Relaxed surfaces of KSnCl3 (Pnma)

Miller indices refer to the conventional cell with roughly a = 7.8 Å, b = 10.8 Å, c = 7.5 Å. A slab's termination, or an adsorbate's site, needn't be the most stable one. Unless it was free, the lattice is the bulk crystal's, which may come from another functional.

A (001) slab (24 Cl, 8 K and 8 Sn atoms), relaxed in r2SCAN+rVV10 with the first 16 atoms held:
40
Lattice="7.8568 0 0 0 10.5401 0 0 0 28.9139" pbc="T T F"
Cl 7.517 2.635 11.754
K 3.234 7.905 12.415
Sn 0 0 12.664
Sn 0 5.27 12.664
K 4.622 2.635 12.912
Cl 0.34 7.905 13.574
Cl 2.421 0.654 13.962
Cl 2.421 4.616 13.962
Cl 6.349 0.654 14.952
Cl 6.349 4.616 14.952
Cl 4.269 7.905 15.34
K 0.694 2.635 16.002
Sn 3.928 0 16.25
Sn 3.928 5.27 16.25
K 7.163 7.905 16.498
Cl 3.588 2.635 17.16
Cl 6.73 0.363 8.108
Cl 6.73 4.907 8.108
Cl 4.536 7.905 8.311
Sn 4.345 0.037 8.884
Sn 4.345 5.233 8.884
K 0.859 2.635 9.045
K 7.473 7.905 9.264
Cl 3.945 2.635 9.924
Cl 1.585 5.83 10.544
Cl 1.585 9.98 10.544
Cl 5.284 5.836 11.203
Cl 5.284 9.974 11.203
Cl 1.356 5.836 17.711
Cl 1.356 9.974 17.711
Cl 5.514 5.83 18.37
Cl 5.514 9.98 18.37
Cl 0.017 2.635 18.989
K 3.544 7.905 19.65
K 4.787 2.635 19.869
Sn 0.417 0.037 20.03
Sn 0.417 5.233 20.03
Cl 0.608 7.905 20.603
Cl 2.802 0.363 20.806
Cl 2.802 4.907 20.806
